Relaxed structures: amorphous SiO2/HfO2 with an oxide layer of 75% Ho and 25% W

Each slab has the added oxide between SiO2 below and HfO2 above. Learned potentials melted, quenched and relaxed it. DFT then relaxed only its middle, for up to 12 steps.

A slab (Hf24Ho6O111Si24W2), relaxed in r2SCAN:
167
Lattice="10.5 0 0 0 10.5 0 0 0 30" pbc="T T F"
O 8.882 0.385 5.204
O 0.942 1.291 5.297
O 3.593 0.827 5.431
O 0.524 9.231 5.426
O 6.196 0.616 5.516
O 0.556 6.672 5.658
Si 10.387 0.167 5.784
O 2.601 3.229 5.939
Si 7.65 1.052 6.05
Si 2.325 1.642 6.04
O 7.774 2.646 5.997
O 9.667 4.363 6.155
O 2.803 8.039 6.163
O 5.389 7.23 6.346
Si 1.197 8.036 6.279
Si 4.857 0.524 6.415
O 7.023 5.058 6.42
Si 0.125 5.529 6.725
Si 8.195 3.984 6.776
O 4.294 5.002 6.751
Si 5.708 5.776 7.008
Si 4.173 8.086 7.023
O 4.696 9.592 7.116
Si 2.924 4.26 7.154
O 10.269 0.291 7.394
O 1.544 5.079 7.385
O 7.701 0.554 7.602
O 2.305 1.253 7.643
O 4.858 1.587 7.672
O 9.619 6.216 7.818
O 0.794 8.129 7.876
O 8.791 8.791 8.299
Si 8.999 10.402 8.304
O 8.339 3.732 8.373
Si 3.509 1.893 8.55
O 3.883 7.493 8.517
O 3.242 3.494 8.559
O 5.988 5.991 8.595
Si 9.894 7.629 8.555
Si 5.037 6.927 9.498
O 9.216 0.415 9.823
O 6.012 8.129 9.904
Si 8.29 3.849 10.031
O 3.696 1.476 10.091
O 9.98 7.475 10.146
O 6.956 3.205 10.607
O 9.674 3.155 10.647
O 8.477 5.391 10.592
O 4.42 6.29 10.819
O 1.645 2.713 11.12
O 7.086 10.059 11.08
Si 8.548 0.235 11.283
Si 3.204 2.444 11.317
Si 9.113 6.703 11.276
Si 6.6 8.536 11.32
O 4.046 3.827 11.36
Si 0.214 2.936 11.845
O 7.838 7.601 11.82
Si 3.88 5.326 11.98
O 8.274 1.498 12.222
Ho 6.184 2.079 12.268
O 2.331 5.707 12.274
O 9.508 9.846 12.282
O 5.388 8.512 12.394
O 10.169 6.535 12.494
O 3.698 1.717 12.659
O 0.227 1.637 12.89
O 0.326 4.143 12.896
Si 0.908 5.65 13.101
O 4.833 5.37 13.301
Si 9.842 0.372 13.519
O 6.032 0.203 13.651
Si 5.015 9.465 13.655
O 6.342 3.302 14.042
O 3.471 9.738 14.012
Ho 2.249 1.067 14.173
O 0.544 10.242 14.433
O 8.659 0.461 14.633
O 1.19 6.034 14.618
W 5.534 4.721 14.993
O 5.366 8.578 15.02
Ho 7.497 9.159 15.15
O 1.33 2.817 15.323
O 6.795 5.897 15.395
O 3.886 5.073 15.726
Ho 7.653 2.012 15.943
O 9.092 3.677 15.954
O 1.916 8.273 15.99
O 2.715 0.528 16.211
O 9.086 8.189 16.228
Hf 3.693 9.127 16.169
O 5.887 3.504 16.425
Hf 2.212 6.278 16.383
Ho 0.233 9.661 16.547
O 6.773 10.492 16.559
W 0.247 3.085 16.67
Ho 8.918 5.941 16.693
O 9.977 1.407 16.842
O 0.493 4.952 16.884
O 4.023 7.354 17.163
O 4.217 9.937 17.994
O 7.384 1.868 18.144
O 1.589 2.783 18.105
O 7.616 4.838 18.062
Hf 2.939 1.117 18.19
O 1.565 6.746 18.163
Hf 6.072 0.177 18.412
O 1.405 10.209 18.408
O 4.793 1.914 18.499
Hf 5.98 3.681 18.488
O 9.204 6.765 18.769
O 6.453 8.569 18.788
O 4.991 5.327 18.857
Hf 4.792 7.276 19.017
O 9.639 3.314 19.103
O 9.248 10.202 19.29
Hf 8.416 8.328 19.764
Hf 8.571 1.618 19.857
Hf 8.584 5.05 19.864
O 3.113 8.074 19.982
Hf 1.066 3.356 20.104
Hf 1.335 6.724 20.057
O 2.54 1.393 20.16
O 7.105 3.365 20.235
O 2.528 4.901 20.16
O 6.89 0.23 20.262
Hf 0.771 10.253 20.273
O 7.229 6.668 20.369
O 0.051 5.15 20.514
O 0.08 8.329 20.463
O 0.009 1.569 20.646
O 4.699 6.726 21.292
O 4.593 3.211 21.396
O 4.561 10.226 21.446
O 8.049 8.624 21.809
O 8.093 1.587 21.894
O 8.085 4.921 21.908
Hf 3.602 4.952 21.925
Hf 3.63 1.489 21.965
O 2.103 3.203 21.991
O 2.216 6.758 22.031
Hf 3.65 8.474 21.995
O 2.057 10.078 21.951
Hf 6.544 3.238 22.265
Hf 6.543 6.742 22.265
Hf 6.544 10.239 22.268
O 5.653 1.489 22.89
O 10.129 3.229 22.922
O 5.655 4.99 22.883
O 10.128 6.735 22.924
O 5.653 8.489 22.892
O 10.128 10.233 22.933
Hf 9.065 1.487 23.638
Hf 9.067 4.988 23.625
Hf 9.066 8.488 23.634
O 2.706 1.485 23.811
O 2.708 4.989 23.81
O 2.71 8.488 23.821
Hf 1.379 3.234 23.858
Hf 1.38 6.736 23.86
Hf 1.38 10.233 23.863
O 7.851 3.237 23.984
O 7.849 6.731 23.98
O 7.849 10.233 23.991
O 0.34 1.488 24.707
O 0.341 4.982 24.698
O 0.339 8.482 24.705

A slab (Hf24Ho6O111Si24W2), relaxed in r2SCAN:
167
Lattice="10.5 0 0 0 10.5 0 0 0 30" pbc="T T F"
O 8.595 2.858 5.38
O 10.207 0.818 5.645
O 0.786 3.398 5.557
O 5.875 2.416 5.702
O 2.65 5.409 5.719
O 3.262 2.797 5.855
O 3.583 8.041 5.929
O 1.741 9.798 5.921
Si 10.053 2.413 5.983
O 4.184 0.282 6.141
Si 7.246 3.088 6.282
Si 2.167 3.931 6.26
O 9.866 8.601 6.339
Si 4.482 1.883 6.386
O 5.073 6.066 6.493
Si 3.532 6.531 6.533
O 7.477 7.368 6.53
Si 3.209 9.513 6.516
Si 0.245 10.005 6.455
O 7.181 4.684 6.564
Si 6.567 6.095 7.067
Si 8.673 8.107 7.363
O 10.048 2.59 7.593
O 7.49 2.323 7.691
O 2.063 4.099 7.894
O 4.572 2.184 7.975
O 0.291 10.341 8.045
O 2.935 6.519 8.053
O 3.147 9.309 8.119
O 8.343 9.506 8.158
Si 8.811 2.454 8.613
O 8.938 7.068 8.632
O 6.499 6.269 8.688
Si 2.335 5.307 8.965
Si 9.527 10.202 9.055
Si 4.476 3.179 9.309
O 8.497 3.926 9.3
O 5.984 3.658 9.509
O 9.115 1.185 9.63
O 3.665 4.579 9.582
Si 7.085 4.828 9.668
Si 2.812 9.304 9.688
O 2.1 0.199 10.12
O 1.283 5.575 10.099
O 1.771 8.109 10.13
Si 8.874 7.756 10.202
O 9.71 9.25 10.317
O 3.883 2.195 10.426
O 4.18 9.199 10.563
Si 1.05 6.916 10.952
Si 2.715 1.367 11.139
O 9.936 6.87 11.088
O 7.285 5.219 11.183
O 7.641 7.864 11.15
O 1.396 2.066 11.67
Si 4.268 9.664 12.13
Ho 10.437 0.646 12.15
O 3.485 0.562 12.322
O 1.541 6.864 12.488
Ho 8.144 6.357 12.714
O 5.753 9.853 12.701
O 0.993 9.49 12.879
O 3.487 8.529 12.984
Si 1.926 8.279 13.276
O 9.864 1.81 13.742
O 9.658 4.929 13.994
O 9.463 7.69 14.066
Si 6.03 10.339 14.236
O 6.566 1.362 14.306
O 5.879 3.866 14.531
O 7.119 6.751 14.699
O 7.309 9.414 14.663
O 1.78 7.7 14.809
Hf 0.165 6.32 14.954
Hf 9.864 3.106 15.101
O 4.699 10.21 15.136
Si 6.54 2.624 15.334
O 4.366 7.337 15.272
Hf 5.436 5.569 15.398
W 8.207 8.086 15.633
O 8.043 3.086 15.704
O 0.993 4.497 15.938
O 3.628 4.814 15.909
W 3.218 8.239 16.312
O 9.472 6.812 16.411
O 9.29 9.632 16.4
O 2.09 9.721 16.476
O 2.496 2.364 16.599
Si 2.47 3.992 16.601
O 10.175 1.743 16.694
O 5.802 2.178 16.742
Ho 3.993 0.786 16.875
O 6.309 5.433 17.041
O 7.149 8.143 17.045
Si 9.31 0.497 17.269
O 4.372 9.031 17.412
O 2.215 7.268 17.471
O 7.965 0.866 18.113
O 2.354 4.217 18.235
Hf 1.274 9.16 18.459
O 10.32 0.176 18.623
Ho 1.185 2.194 18.604
O 2.538 0.339 18.768
O 5.217 0.578 18.847
O 10.292 3.877 18.839
O 10.366 7.715 18.837
Hf 6.444 2.26 18.948
O 4.995 3.77 18.89
Ho 0.887 5.735 18.924
O 4.859 7.135 18.887
Ho 6.194 8.909 18.903
Hf 6.165 5.551 18.971
O 7.543 4.065 19.204
O 7.472 6.925 19.584
O 2.314 8.527 19.953
O 7.861 9.359 20.233
Hf 9.079 0.41 20.403
Hf 3.837 0.574 20.369
O 2.593 2.292 20.351
Hf 9.108 3.728 20.39
Hf 3.671 3.951 20.372
O 2.498 5.659 20.409
Hf 9.108 7.655 20.405
O 7.798 1.98 20.481
Hf 3.731 7.301 20.485
O 10.351 2.099 20.811
O 9.997 5.698 20.779
O 4.857 9.182 20.813
O 5.102 2.155 20.858
O 5.098 5.559 20.905
O 10.327 9.294 20.951
O 3.878 0.423 22.526
O 9.128 0.428 22.52
O 3.874 3.926 22.524
O 9.123 3.928 22.521
O 3.877 7.426 22.527
O 9.126 7.42 22.524
O 1.154 0.421 22.722
O 6.405 0.423 22.713
O 1.152 3.923 22.727
O 6.401 3.923 22.714
O 1.153 7.416 22.725
O 6.403 7.423 22.715
Hf 0.039 2.172 23.008
Hf 5.288 2.172 23.005
Hf 0.037 5.67 23.014
Hf 5.287 5.672 23.004
Hf 0.041 9.17 23.007
Hf 5.287 9.173 23.008
Hf 2.625 0.42 24.112
Hf 7.875 0.423 24.104
Hf 2.626 3.92 24.113
Hf 7.872 3.922 24.105
Hf 2.625 7.419 24.114
Hf 7.872 7.421 24.106
O 1.476 2.171 24.538
O 3.918 2.171 24.478
O 6.724 2.172 24.531
O 9.166 2.174 24.477
O 1.478 5.67 24.544
O 3.921 5.672 24.48
O 6.725 5.673 24.529
O 9.166 5.671 24.485
O 1.476 9.168 24.537
O 3.918 9.175 24.483
O 6.726 9.173 24.532
O 9.166 9.175 24.474

A slab (Hf24Ho6O111Si24W2), relaxed in r2SCAN:
167
Lattice="10.5 0 0 0 10.5 0 0 0 30" pbc="T T F"
O 2.804 2.815 5.518
O 8.186 3.61 5.499
O 4.209 0.537 5.729
O 5.684 2.677 5.665
O 0.268 4.088 5.839
O 9.304 6.249 5.756
O 7.726 0.898 5.883
O 0.856 7.983 5.941
Si 4.201 2.12 6.091
Si 7.235 2.443 6.174
Si 9.264 4.665 6.172
O 3.549 8.567 6.249
O 8.827 8.846 6.182
O 6.186 9.282 6.162
Si 1.425 3.113 6.41
Si 9.853 7.605 6.492
Si 4.667 9.713 6.55
Si 7.643 9.903 6.575
O 0.707 1.694 6.803
Si 2.077 8.446 6.924
O 1.689 9.894 7.529
O 4.124 2.274 7.697
O 8.797 4.752 7.727
O 7.365 2.613 7.796
O 1.978 3.761 7.795
Si 0.971 0.713 8.086
O 10.065 7.369 8.118
O 4.688 10.034 8.138
O 2.145 7.383 8.157
O 7.71 10.076 8.185
Si 2.926 2.761 8.664
Si 7.881 3.848 8.714
O 10.11 0.345 8.849
O 1.993 1.491 9.094
Si 0.854 7.152 9.121
Si 8.695 10.294 9.399
O 9.145 3.391 9.71
O 6.784 4.524 9.675
Si 4.836 10.091 9.77
O 3.672 3.188 9.98
O 0.797 5.794 9.964
O 8.774 8.857 10.114
O 5.823 0.745 10.208
O 0.738 8.225 10.361
O 3.387 10.363 10.53
O 5.27 8.676 10.583
O 8.32 0.778 10.659
O 2.987 5.168 11.043
Si 9.911 8.555 11.225
Si 9.519 3.474 11.263
Si 6.77 4.676 11.301
Si 1.468 5.505 11.441
Si 3.723 3.72 11.518
O 10.118 2.054 11.827
O 7.058 6.152 11.757
O 7.993 3.705 11.909
O 5.363 4.109 11.881
O 0.275 4.356 11.863
Si 3.46 0.517 12.015
Si 9.226 0.688 12.037
O 4.175 2.005 12.068
O 10.187 9.919 12.056
Ho 6.354 1.501 12.158
O 9.222 7.498 12.219
Si 5.146 8.608 12.216
O 1.526 6.577 12.654
O 4.772 10.168 12.722
O 2.104 0.588 12.802
O 3.977 7.643 12.787
Si 7.763 7.135 12.857
O 6.617 8.323 12.91
O 2.886 3.787 12.952
O 8.179 0.862 13.196
Ho 1.191 2.398 13.441
Si 2.646 7.22 13.701
O 6.302 2.495 14.165
O 8.092 6.448 14.255
Ho 4.584 3.624 14.398
O 2.042 8.43 14.552
O 10.202 1.993 14.81
O 3.127 6.048 14.773
O 2.861 2.099 15.015
O 5.717 5.368 15.183
Ho 8.163 1.986 15.258
O 7.213 10.37 15.449
Hf 7.497 5.786 16.047
O 4.421 8.238 16.001
O 8.428 4.074 16.154
Hf 4.335 6.262 16.328
O 6.881 7.792 16.32
W 6.034 9.393 16.292
Ho 2.563 9.559 16.298
O 4.663 0.253 16.422
O 1.135 3.845 16.477
O 3.919 3.853 16.547
W 2.332 2.599 16.638
O 1.43 1.019 17.038
O 6.076 5.463 17.753
Ho 9.801 4.142 17.926
O 1.116 8.845 17.91
O 8.684 1.999 17.982
O 8.651 6.208 17.958
O 6.389 9.746 18.034
O 3.525 5.846 18.163
O 3.371 2.252 18.292
O 5.936 2.392 18.289
O 3.58 9.574 18.307
O 9.069 9.398 18.433
Hf 4.876 0.611 18.615
Hf 10.105 0.67 18.572
Hf 4.778 4.077 18.577
O 0.71 5.742 18.623
Hf 10.196 7.555 18.704
O 0.603 2.686 18.932
Hf 7.468 2.379 19.728
Hf 7.335 5.935 19.661
Hf 2.346 6.046 19.796
O 6.401 7.657 19.772
Hf 2.317 9.223 19.772
Hf 7.502 9.291 19.811
O 1.085 0.393 19.935
Hf 2.155 2.148 19.947
O 8.719 4.104 19.987
O 6.164 4.238 20.029
O 6.353 0.562 20.055
O 3.283 4.1 20.163
O 1.025 7.676 20.183
O 3.619 0.657 20.295
O 8.909 0.775 20.253
O 3.532 7.611 20.308
O 8.866 7.554 20.269
O 2.414 2.37 21.917
O 7.665 2.378 21.92
O 2.42 5.876 21.916
O 7.668 5.874 21.922
O 2.418 9.381 21.921
O 7.669 9.374 21.921
O 4.943 2.373 22.114
O 10.193 2.376 22.116
O 4.945 5.876 22.118
O 10.195 5.874 22.11
O 4.947 9.375 22.111
O 10.195 9.374 22.118
Hf 3.828 0.623 22.404
Hf 9.081 0.624 22.404
Hf 3.832 4.124 22.4
Hf 9.079 4.125 22.405
Hf 3.833 7.626 22.402
Hf 9.081 7.623 22.405
Hf 1.166 2.373 23.504
Hf 6.414 2.373 23.504
Hf 1.167 5.873 23.5
Hf 6.418 5.874 23.508
Hf 1.167 9.374 23.506
Hf 6.416 9.374 23.504
O 0.018 0.625 23.932
O 2.46 0.626 23.88
O 5.267 0.624 23.931
O 7.708 0.627 23.875
O 0.02 4.127 23.93
O 2.461 4.123 23.87
O 5.269 4.124 23.929
O 7.71 4.126 23.88
O 0.02 7.622 23.931
O 2.461 7.626 23.872
O 5.27 7.628 23.932
O 7.711 7.624 23.878

A slab (Hf24Ho6O111Si24W2), relaxed in r2SCAN:
167
Lattice="10.5 0 0 0 10.5 0 0 0 30" pbc="T T F"
O 7.322 1.73 5.487
O 6.641 9.567 5.567
O 9.236 10.458 5.596
O 0.609 8.67 5.712
O 7.77 4.581 5.805
O 7.495 7.1 5.753
Si 7.697 0.242 6.039
O 1.306 0.767 5.955
O 10.034 6.24 6.018
O 2.22 6.694 6.212
O 4.83 7.526 6.155
Si 6.352 8.117 6.299
Si 0.179 10.134 6.25
O 3.028 2.708 6.426
Si 7.357 3.101 6.394
Si 8.454 5.959 6.395
O 4.219 4.967 6.515
Si 0.727 7.261 6.513
Si 3.73 6.478 6.779
O 5.844 3.1 7.011
Si 1.938 1.7 7.128
Si 4.263 3.494 7.182
O 8.655 2.882 7.322
O 7.672 0.173 7.673
O 0.671 2.4 7.928
O 6.643 8.289 7.882
O 0.143 10.117 7.88
O 8.443 6.073 8.028
O 0.541 7.594 8.113
O 2.887 0.908 8.214
O 3.634 6.554 8.377
Si 9.725 2.888 8.51
Si 7.491 9.409 8.682
O 3.903 3.24 8.774
Si 0.024 8.908 8.961
O 10.012 4.357 9.144
O 8.913 8.837 9.186
Si 3.492 1.819 9.443
Si 8.873 5.444 9.429
O 9.27 1.992 9.785
Si 3.242 6.137 9.883
O 4.825 1.161 10.028
O 7.545 4.696 10.044
O 6.606 9.761 9.993
O 2.199 4.904 10.058
O 0.782 9.217 10.335
O 9.481 6.453 10.533
O 2.424 2.255 10.572
O 2.582 7.391 10.639
O 4.59 5.766 10.709
Si 5.994 0.464 10.87
O 7.192 1.47 11.206
Si 2.125 3.737 11.207
Si 8.717 1.936 11.296
Si 1.973 8.694 11.318
O 3.12 9.825 11.462
Si 7.322 4.574 11.645
O 0.76 3.708 12.009
Si 8.965 6.929 12.001
O 8.47 3.45 12.092
O 8.729 8.498 12.088
O 5.901 4.125 12.218
Si 4.561 5.074 12.193
O 7.499 6.127 12.184
O 5.421 0.033 12.327
O 9.7 1.174 12.317
O 3.298 4.083 12.297
O 1.406 8.447 12.813
Si 3.917 10.156 12.853
O 4.527 6.202 13.338
O 9.813 6.376 13.253
Ho 9.995 9.544 13.437
O 3.071 0.832 13.604
Ho 10.236 3.013 13.609
O 4.171 8.878 13.803
Ho 6.252 7.552 13.924
Ho 2.712 7.369 14.531
O 8.78 0.586 14.642
O 8.366 8.491 14.737
O 1.488 2.604 14.944
O 7.396 5.963 14.918
Si 2.339 1.167 15.037
Hf 9.348 6.636 15.235
O 1.18 0.024 15.301
O 10.249 4.524 15.279
O 0.563 7.795 15.388
O 2.55 5.313 15.649
O 5.267 7.333 15.8
O 6.314 9.79 16.023
W 8.085 10.203 16.022
O 3.49 1.231 16.153
W 1.324 4.263 16.353
O 2.941 8.384 16.479
Ho 6.471 5.805 16.84
O 9.236 9.145 16.975
Hf 1.121 9.21 16.977
Hf 4.783 8.826 17.12
O 8.214 1.085 17.166
O 8.613 6.317 17.157
O 2.041 3.067 17.515
O 0.565 5.279 17.607
Hf 3.549 1.585 18.143
O 2.392 10.314 18.145
O 4.88 3.114 18.302
O 5.639 7.41 18.287
O 5.072 0.021 18.386
O 0.561 7.798 18.368
O 10.475 10.459 18.625
O 9.87 3.296 18.719
O 7.225 4.713 18.819
Hf 9.186 5.239 18.801
Hf 9.086 1.461 19.097
Hf 9.321 8.636 19.078
O 7.946 10.048 19.472
O 8.248 7.035 19.73
O 2.325 1.798 19.848
O 7.343 2 19.878
Hf 5.901 3.464 19.923
O 2.392 4.92 19.958
Hf 6.138 0.146 20.125
Hf 1.161 3.494 20.124
Hf 1.468 10.381 20.144
Ho 1.639 6.955 20.168
Hf 6.29 6.98 20.171
O 2.6 8.836 20.364
O 10.297 5.256 20.521
O 4.959 1.732 20.645
O 5.264 5.321 20.613
O 5.503 8.756 20.638
O 10.326 1.656 20.682
O 10.41 8.83 20.692
O 1.076 0.013 22.293
O 6.325 0.013 22.282
O 1.075 3.511 22.29
O 6.323 3.516 22.283
O 1.077 7.016 22.288
O 6.325 7.012 22.281
O 3.798 0.016 22.475
O 9.05 0.014 22.483
O 3.794 3.514 22.474
O 9.049 3.515 22.482
O 3.799 7.014 22.482
O 9.047 7.017 22.477
Hf 4.914 1.766 22.762
Hf 10.166 1.765 22.774
Hf 4.911 5.263 22.764
Hf 10.162 5.267 22.768
Hf 4.914 8.766 22.762
Hf 10.166 8.764 22.773
Hf 2.332 0.013 23.874
Hf 7.578 0.012 23.869
Hf 2.328 3.512 23.872
Hf 7.575 3.514 23.869
Hf 2.328 7.014 23.873
Hf 7.575 7.013 23.867
O 6.282 1.766 24.236
O 1.03 5.268 24.241
O 6.278 5.264 24.239
O 1.036 8.763 24.248
O 6.282 8.765 24.237
O 1.033 1.765 24.25
O 3.477 1.764 24.291
O 8.723 1.764 24.295
O 3.472 5.26 24.293
O 8.72 5.266 24.292
O 3.478 8.767 24.292
O 8.724 8.762 24.295

A slab (Hf24Ho6O111Si24W2), relaxed in r2SCAN:
167
Lattice="10.5 0 0 0 10.5 0 0 0 30" pbc="T T F"
O 2.17 0.05 5.531
O 9.89 1.242 5.49
O 4.675 0.869 5.556
O 7.197 1.579 5.733
O 4.207 8.718 5.893
O 5.341 3.475 6.011
Si 0.76 0.581 6.184
Si 3.661 10.243 6.161
Si 5.706 1.906 6.276
O 4.379 6.017 6.27
O 2.787 3.875 6.373
Si 8.631 1.666 6.484
Si 4.265 4.461 6.725
Si 4.683 7.5 6.883
O 0.191 9.733 6.89
O 0.354 4.46 7.041
O 1.183 1.843 7.109
O 8.65 3.185 7.073
O 6.298 7.531 7.145
Si 1.56 3.396 7.32
O 8.454 5.859 7.447
O 8.646 0.603 7.726
Si 9.352 4.511 7.676
O 3.704 10.429 7.786
O 5.608 1.663 7.893
Si 7.62 7.162 8.032
O 8.622 8.437 8.029
Si 9.533 9.768 8.033
O 3.813 7.754 8.239
O 4.452 4.374 8.35
Si 4.726 0.668 8.816
O 2.054 3.38 8.865
Si 3.972 5.94 9.098
O 9.582 4.357 9.273
O 5.734 9.947 9.424
O 6.902 7.334 9.478
O 10.056 10.159 9.564
O 2.559 5.639 9.823
O 3.924 1.254 10.048
Si 2.254 4.087 10.298
O 5.011 5.867 10.298
Si 6.335 8.679 10.251
O 9.625 2.255 10.381
Si 9.871 3.806 10.721
Si 9.926 0.742 10.797
O 0.906 4.076 11.16
O 7.598 8.95 11.17
O 3.38 3.367 11.269
O 5.24 8.166 11.396
Si 3.951 1.859 11.547
O 0.772 0.782 11.679
O 8.982 4.64 11.743
Si 5.299 6.545 11.726
O 8.68 0.519 11.81
O 6.734 6.04 12.196
O 5.343 1.445 12.256
O 6.916 3.415 12.505
Si 8.131 9.649 12.508
O 3.028 0.97 12.601
Si 7.715 4.855 12.727
O 4.139 6.253 12.803
Si 1.449 1.156 13.121
O 2.683 8.578 13.083
O 9.229 8.797 13.232
O 6.871 10.288 13.413
W 6.988 1.824 13.463
Ho 4.455 9.902 13.584
Si 3.219 7.205 13.759
O 1.336 2.566 13.864
O 8.659 1.887 14.027
O 0.912 0.093 14.231
O 8.124 5.093 14.21
Ho 0.543 8.429 14.234
O 1.92 6.404 14.28
O 6.2 2.246 14.918
O 4.213 7.886 14.9
O 4.053 0.327 15.365
Ho 1.746 4.411 15.372
Ho 10.332 1.645 15.583
O 10.304 3.721 15.631
O 10.035 7.885 15.971
Ho 8.287 4.186 16.089
O 3.925 3.347 16.222
O 6.234 5.059 16.541
O 6.792 8.728 16.504
O 3.602 5.8 16.595
O 1.668 1.989 16.838
O 8.414 1.958 16.804
Hf 3.665 1.394 16.887
Si 4.71 4.639 16.853
O 0.915 5.786 16.933
Hf 3.759 7.862 16.935
O 2.192 9.016 16.934
Si 10.128 6.78 17.104
O 8.769 5.904 17.364
O 5.299 1.52 18.082
O 4.74 9.506 18.059
W 6.55 8.878 18.185
Hf 7.243 1.872 18.346
O 5.326 7.184 18.397
O 4.98 4.456 18.465
O 0.137 0.201 18.644
O 0.021 7.513 18.584
O 0.018 3.678 18.708
O 7.664 3.81 18.658
Hf 6.863 5.66 18.721
O 2.743 7.34 18.738
O 7.553 10.339 18.688
O 2.805 0.613 18.848
Hf 1.191 2.03 18.868
O 7.684 7.602 18.888
Hf 1.617 9.166 18.929
Ho 1.582 5.392 19.031
O 2.664 3.345 19.29
Hf 4.463 0.162 20.073
O 8.335 1.903 20.119
Hf 9.269 3.826 20.224
Hf 4.184 7.32 20.244
Hf 9.378 0.132 20.303
Hf 4.303 3.929 20.275
O 8.269 5.6 20.276
Hf 9.332 7.37 20.305
O 3.093 9.143 20.407
O 5.628 9.051 20.514
O 3.152 5.596 20.57
O 5.689 5.603 20.593
O 0.361 1.951 20.72
O 5.251 2.041 20.652
O 0.235 5.553 20.689
O 0.412 9.007 20.651
O 8.399 9.038 20.789
O 4.453 0.299 22.331
O 9.703 0.296 22.325
O 4.462 3.792 22.33
O 9.713 3.785 22.326
O 4.455 7.301 22.334
O 9.707 7.295 22.327
O 1.731 0.296 22.525
O 6.981 0.294 22.527
O 1.74 3.793 22.518
O 6.99 3.793 22.518
O 1.733 7.295 22.525
O 6.982 7.296 22.528
Hf 0.619 2.045 22.811
Hf 5.869 2.045 22.814
Hf 0.624 5.541 22.809
Hf 5.873 5.543 22.815
Hf 0.618 9.046 22.811
Hf 5.866 9.047 22.819
Hf 3.202 0.296 23.915
Hf 8.454 0.294 23.911
Hf 3.206 3.793 23.913
Hf 8.457 3.79 23.909
Hf 3.204 7.295 23.916
Hf 8.457 7.293 23.912
O 2.055 2.049 24.34
O 4.497 2.046 24.288
O 7.307 2.046 24.339
O 9.747 2.04 24.284
O 2.06 5.543 24.339
O 4.501 5.544 24.284
O 7.313 5.541 24.339
O 9.752 5.54 24.277
O 2.055 9.046 24.338
O 7.308 9.044 24.342
O 9.748 9.045 24.282
O 4.496 9.05 24.291
